Relaxed surfaces of ScBiO4 (I41md)

Miller indices refer to the conventional cell with roughly a = 6.8 Å, c = 6.5 Å. A slab's termination, or an adsorbate's site, needn't be the most stable one. Unless it was free, the lattice is the bulk crystal's, which may come from another functional.

A (100) slab (6 Bi, 24 O and 6 Sc atoms), relaxed in r2SCAN+rVV10:
36
Lattice="6.5781 0 0 0 6.8474 0 0 0 24.4401" pbc="T T F"
O 4.913 0 7.422
O 1.682 0 7.568
Sc 6.507 0 8.606
O 6.559 2.132 8.626
O 6.559 4.716 8.626
Bi 3.35 0 8.689
O 3.302 2.176 8.652
O 3.302 4.672 8.652
Sc 1.601 3.424 8.903
Bi 4.969 3.424 8.861
O 1.641 0 10.148
O 4.875 0 10.12
O 1.61 3.424 10.86
O 4.93 3.424 10.911
Bi 1.698 0 12.22
Sc 4.84 0 12.22
O 3.272 1.379 12.22
O 6.547 1.353 12.22
Bi 0.027 3.424 12.22
Sc 3.232 3.424 12.22
O 3.272 5.469 12.22
O 6.547 5.495 12.22
O 4.93 3.424 13.529
O 1.61 3.424 13.58
O 1.641 0 14.292
O 4.875 0 14.32
Sc 1.601 3.424 15.538
Bi 4.969 3.424 15.579
Bi 3.35 0 15.751
Sc 6.507 0 15.834
O 6.559 2.132 15.814
O 3.302 2.176 15.788
O 3.302 4.672 15.788
O 6.559 4.716 15.814
O 1.682 0 16.872
O 4.913 0 17.019

A (310) slab (20 Bi, 80 O and 20 Sc atoms), relaxed in r2SCAN+rVV10 with the first 40 atoms held:
120
Lattice="11.3152 0 0 3.8242 12.5882 0 0 0 25.7266" pbc="T T F"
O 5.995 3.369 10.893
O 7.907 9.663 10.893
O 11.169 0.034 11.109
O 12.094 3.235 11.124
O 13.081 6.328 11.109
O 14.007 9.529 11.124
Bi 9.229 0.583 11.781
Sc 10.22 3.843 11.781
Bi 11.141 6.877 11.781
Sc 12.132 10.137 11.781
O 8.323 4.38 12.438
O 10.235 10.674 12.438
O 7.312 1.206 12.453
O 9.224 7.5 12.453
O 2.152 1.099 12.669
O 3.11 4.201 12.714
O 4.064 7.393 12.669
O 5.022 10.495 12.714
Sc 6.634 3.214 12.863
Bi 7.555 6.247 12.863
Sc 8.546 9.508 12.863
Bi 9.468 12.541 12.863
O 10.112 2.074 13.013
O 12.024 8.368 13.013
O 11.094 5.257 13.058
O 13.006 11.551 13.058
O 4.954 1.922 13.274
O 5.879 5.123 13.289
O 6.866 8.216 13.274
O 7.791 11.417 13.289
Bi 3.014 2.471 13.946
Sc 4.004 5.731 13.946
Bi 4.926 8.765 13.946
Sc 5.916 12.026 13.946
O 1.096 3.094 14.618
O 2.108 6.268 14.603
O 3.008 9.388 14.618
O 4.02 12.563 14.603
O 7.252 2.987 14.834
O 9.164 9.281 14.834
O 5.761 6.745 6.978
Bi 0.989 3.173 7.495
O 9.175 0.542 7.758
O 10.336 3.812 7.845
O 11.204 6.922 7.816
O 12.003 10.039 7.796
O 6.132 6.813 8.166
O 5.277 3.605 8.31
Bi 8.395 2.537 8.41
O 6.929 9.938 8.43
O 3.993 0.472 8.487
Bi 10.642 8.744 8.5
Sc 11.478 11.902 8.54
Sc 9.802 5.693 8.567
O 1.772 4.603 8.72
O 7.907 4.773 8.709
O 6.823 1.145 8.829
O 0.803 1.53 8.775
O 8.886 7.652 8.789
O 3.813 10.961 8.79
Sc 10.687 0.178 8.939
O 9.794 10.711 8.885
Sc 5.028 1.908 9.468
Bi 7.882 11.335 9.53
Bi 5.996 4.945 9.635
Sc 7.113 8.356 9.617
O 4.077 5.693 10.226
O 5.09 8.59 10.23
O 9.396 2.165 10.329
O 3.237 2.533 10.306
O 12.401 11.783 10.353
O 10.303 5.489 10.484
O 11.293 8.583 10.501
O 6.051 11.9 10.498
Bi 2.432 4.382 10.649
Bi 4.48 10.525 10.637
Sc 1.666 1.331 10.712
O 6.906 6.484 10.813
Sc 3.409 7.605 10.844
O 5.031 0.18 10.896
O 8.245 6.129 14.807
Sc 13.664 11.375 14.894
O 10.165 12.357 14.896
Sc 11.591 5.187 15.029
Bi 10.653 1.82 15.085
Bi 12.681 8.139 15.1
O 4.799 7.171 15.22
O 5.749 10.263 15.222
O 9.996 3.802 15.328
O 2.812 0.925 15.365
O 10.974 7.057 15.423
O 3.727 3.79 15.464
O 12.061 10.162 15.5
O 9.05 0.578 15.576
Sc 7.211 1.413 16.068
Bi 10.024 10.564 16.103
Bi 8.127 4.469 16.182
Sc 9.132 7.594 16.29
O 6.222 5.229 16.67
Sc 1.68 2.998 16.78
O 11.457 1.833 16.927
O 7.19 8.118 16.904
O 8.181 11.177 16.896
O 12.447 4.888 16.959
O 13.442 7.926 16.997
O 5.416 1.352 17.054
Sc 5.306 7.012 17.143
Sc 3.548 0.512 17.221
Bi 6.366 9.983 17.227
O 9.159 5.818 17.26
O 7.631 2.908 17.41
Bi 4.941 3.549 17.375
O 10.096 9.02 17.395
O 10.981 12.256 17.583
O 3.904 5.685 17.931
O 4.869 8.822 17.925
O 5.946 11.811 17.932
O 3.062 2.348 17.974
Bi 1.926 6.32 18.25
O 11.113 12.009 18.789

A (110) slab (6 Bi, 24 O and 6 Sc atoms), relaxed in r2SCAN+rVV10:
36
Lattice="5.8533 0 0 -2.157 5.4414 0 0 0 28.9086" pbc="T T F"
O 4.519 0.897 7.373
O 0.391 3.643 7.414
Bi -1.03 2.615 8.396
Sc 0.912 5.38 8.393
O 3.005 2.002 9.219
O -1.01 4.654 9.268
O 1.974 4.666 9.907
O 0.144 1.888 9.954
Sc 1.916 2.763 10.818
Bi 3.712 5.386 10.835
O 1.736 0.835 11.741
O 3.604 3.54 11.762
O 4.657 0.815 12.335
O 0.681 3.563 12.294
Sc -1.005 2.769 13.244
Bi 0.779 5.39 13.244
O 3.126 1.852 14.166
O -0.896 4.637 14.188
O 0.183 1.917 14.721
O 2.048 4.573 14.742
Sc 0.073 0.048 15.665
Bi 1.858 2.669 15.664
O 1.759 0.843 16.615
O 3.578 3.536 16.573
O 4.683 0.82 17.147
O 0.658 3.556 17.167
Sc 2.995 0.042 18.09
Bi 4.79 2.665 18.073
O 3.052 1.946 19.001
O -0.934 4.609 18.954
O 0.068 1.934 19.641
O 1.926 4.722 19.689
Sc 1.99 2.659 20.515
Bi -2.109 5.336 20.513
O 1.47 0.923 21.495
O 3.441 3.617 21.535

A (100) slab (10 Bi, 40 O and 10 Sc atoms), relaxed in r2SCAN+rVV10 with the first 16 atoms held:
60
Lattice="6.5781 0 0 0 6.8474 0 0 0 31.2875" pbc="T T F"
O 4.944 3.424 13.519
O 1.612 3.424 13.566
O 1.654 0 14.345
O 4.901 0 14.297
Bi 3.338 0 15.644
Sc 6.508 0 15.644
O 3.299 2.125 15.644
O 6.546 2.077 15.644
Sc 1.575 3.424 15.644
Bi 4.982 3.424 15.644
O 3.299 4.723 15.644
O 6.546 4.77 15.644
O 1.654 0 16.943
O 4.901 0 16.99
O 1.612 3.424 17.721
O 4.944 3.424 17.769
O 4.928 0 7.395
O 1.695 0 7.527
Sc 6.527 0 8.572
O 6.57 2.13 8.633
O 6.57 4.717 8.633
Bi 3.36 0 8.651
O 3.318 2.175 8.657
O 3.318 4.672 8.657
Sc 1.613 3.424 8.923
Bi 4.984 3.424 8.889
O 1.66 0 10.109
O 4.883 0 10.097
O 1.611 3.424 10.873
O 4.947 3.424 10.937
Bi 1.7 0 12.18
Sc 4.857 0 12.163
O 6.575 1.323 12.228
O 3.267 1.362 12.231
O 3.267 5.485 12.231
O 6.575 5.524 12.228
Bi 0.043 3.424 12.263
Sc 3.231 3.424 12.282
Bi 0.043 3.424 19.025
Sc 3.231 3.424 19.005
Bi 1.7 0 19.107
Sc 4.857 0 19.124
O 6.575 1.323 19.06
O 3.267 1.362 19.057
O 3.267 5.485 19.057
O 6.575 5.524 19.06
O 1.611 3.424 20.415
O 4.947 3.424 20.35
O 1.66 0 21.179
O 4.883 0 21.19
Sc 1.613 3.424 22.365
Bi 4.984 3.424 22.399
Bi 3.36 0 22.636
O 3.318 2.175 22.63
O 3.318 4.672 22.63
Sc 6.527 0 22.715
O 6.57 2.13 22.654
O 6.57 4.717 22.654
O 1.695 0 23.76
O 4.928 0 23.893
